Relaxed point defects in InCl (Cmcm)

Each is one defect in a periodic cell, named by the atoms that it adds and removes. Nearby atoms may have rearranged, and its site needn't be the most stable one. Unless it was free, the lattice is the bulk crystal's, which may come from another functional.

One interstitial H atom (Cl24HIn24, charge +1), relaxed in HSE06:
49
Lattice="0 -12.122 0 -6.2807 -6.061 8.867 -6.2807 -6.061 -8.867" pbc="T T T"
H -6.206 -18.05 -7.814
In -6.264 -16.329 -7.765
Cl -6.252 -13.881 -7.735
Cl -8.106 -16.229 -5.864
Cl -4.399 -16.211 -5.834
In -6.24 -7.318 -5.583
In -8.4 -13.307 -5.459
In -4.078 -13.331 -5.458
Cl -6.267 -10.254 -5.351
Cl -8.411 -20.109 -3.254
Cl -6.267 -13.978 -3.314
In -8.368 -10.756 -3.277
In -4.17 -10.769 -3.297
Cl -4.087 -8.001 -3.28
In -6.279 -16.834 -3.235
In -10.365 -19.352 -1.17
Cl -6.256 -10.192 -1.166
In -2.121 -7.248 -1.193
Cl -8.359 -16.256 -1.064
In -8.359 -13.413 -1.085
In -4.14 -13.4 -1.097
In -6.231 -7.354 -1.072
Cl -4.166 -4.119 -1.087
Cl -10.668 -22.227 -0.818
Cl -1.827 -10.129 -0.815
Cl -8.315 -20.064 1.097
In -6.259 -16.835 1.111
Cl -10.486 -14.088 1.119
Cl -6.251 -14.003 1.11
In -8.332 -10.785 1.123
In -4.215 -10.79 1.124
Cl -4.183 -7.951 1.11
In -2.071 -4.719 1.118
Cl -2.004 -1.95 1.082
In -10.456 -16.85 1.158
Cl -8.347 -16.259 3.308
In -8.343 -13.411 3.306
In -4.12 -13.413 3.296
In -6.247 -7.337 3.272
Cl -4.142 -4.131 3.299
Cl -6.262 -10.178 3.385
Cl -8.402 -20.11 5.503
In -6.24 -16.815 5.495
Cl -6.24 -13.967 5.506
In -8.365 -10.763 5.525
In -4.166 -10.774 5.526
Cl -4.082 -8.001 5.471
Cl -6.251 -10.275 7.561
In -6.234 -7.353 7.765

One interstitial H atom (Cl24HIn24, atomic moments summing to 0.7 μB), relaxed in HSE06:
49
Lattice="0 -12.122 0 -6.2807 -6.061 8.867 -6.2807 -6.061 -8.867" pbc="T T T"
In -6.252 -16.294 -7.773
H -6.247 -6.038 -7.798
Cl -6.25 -13.51 -7.677
Cl -8.256 -16.271 -5.718
In -6.224 -7.253 -5.739
Cl -4.233 -4.127 -5.707
Cl -6.251 -10.222 -5.577
In -8.422 -13.355 -5.487
In -4.077 -13.339 -5.483
Cl -6.249 -14.005 -3.435
Cl -8.382 -20.075 -3.328
In -6.266 -16.89 -3.32
In -8.319 -10.734 -3.342
In -4.17 -10.744 -3.325
Cl -4.104 -7.977 -3.317
In -10.367 -19.432 -1.163
Cl -8.285 -16.227 -1.157
Cl -6.245 -10.158 -1.169
In -2.092 -7.293 -1.171
In -8.321 -13.397 -1.144
In -4.172 -13.398 -1.132
In -6.231 -7.337 -1.108
Cl -4.232 -4.102 -1.147
Cl -10.497 -10.207 -0.977
Cl -2.009 -10.184 -0.962
Cl -8.274 -20.104 1.092
In -10.42 -16.883 1.115
In -6.264 -16.839 1.121
Cl -10.336 -14.061 1.102
Cl -2.157 -14.064 1.112
Cl -6.25 -14.03 1.107
In -8.317 -10.81 1.115
In -4.199 -10.807 1.121
Cl -4.226 -7.98 1.106
In -2.104 -4.763 1.115
In -8.312 -13.405 3.335
In -4.165 -13.399 3.337
In -6.253 -7.352 3.309
Cl -8.289 -16.224 3.386
Cl -6.264 -10.171 3.414
Cl -4.218 -4.105 3.395
Cl -8.384 -20.112 5.555
In -6.257 -16.9 5.558
Cl -6.246 -14.011 5.618
In -8.384 -10.762 5.568
In -4.185 -10.755 5.587
Cl -4.125 -7.974 5.557
Cl -6.259 -10.255 7.777
In -6.261 -7.29 7.935

One interstitial H atom (Cl24HIn24, charge -1), loosely relaxed in HSE06:
49
Lattice="0 -12.122 0 -6.2807 -6.061 8.867 -6.2807 -6.061 -8.867" pbc="T T T"
Cl -6.184 -14.086 -7.795
In -6.146 -16.91 -7.656
Cl -8.355 -16.193 -5.683
In -8.352 -13.417 -5.699
Cl -6.409 -10.207 -5.609
In -6.487 -7.401 -5.615
In -4.262 -13.348 -5.48
Cl -4.181 -4.089 -5.323
In -8.389 -10.894 -3.375
Cl -4.558 -7.841 -3.425
Cl -8.376 -20.19 -3.264
In -6.377 -16.877 -3.305
Cl -6.397 -14.025 -3.319
In -3.858 -10.586 -3.311
In -2.115 -7.757 -1.568
Cl -4.313 -16.224 -1.211
In -4.209 -13.299 -1.158
In -10.362 -19.475 -1.07
In -8.375 -13.399 -1.1
Cl -6.361 -10.193 -1.054
In -6.387 -7.385 -1.066
Cl -10.375 -10.164 -1.036
Cl -8.388 -16.19 -0.94
Cl -2.097 -10.567 -0.586
Cl -2.062 -2.041 0.776
In -2.106 -4.899 0.89
In -10.612 -16.9 1.086
In -6.197 -16.906 1.071
In -8.382 -10.773 1.141
Cl -4.268 -7.984 1.093
Cl -10.487 -14.044 1.243
Cl -6.28 -14.048 1.228
In -4.343 -10.814 1.24
Cl -8.378 -20.113 1.29
Cl -8.403 -16.404 3.075
In -3.95 -13.497 3.231
Cl -4.06 -4.198 3.227
In -8.362 -13.48 3.256
In -6.214 -7.269 3.395
Cl -6.318 -10.146 3.568
Cl -5.903 -13.878 5.435
In -6.607 -16.621 5.491
In -4.102 -10.825 5.541
Cl -4.049 -7.971 5.496
Cl -8.387 -20.018 5.648
In -8.388 -10.808 5.605
H -8.346 -15.419 5.846
Cl -6.152 -10.164 7.61
In -6.215 -7.249 7.67
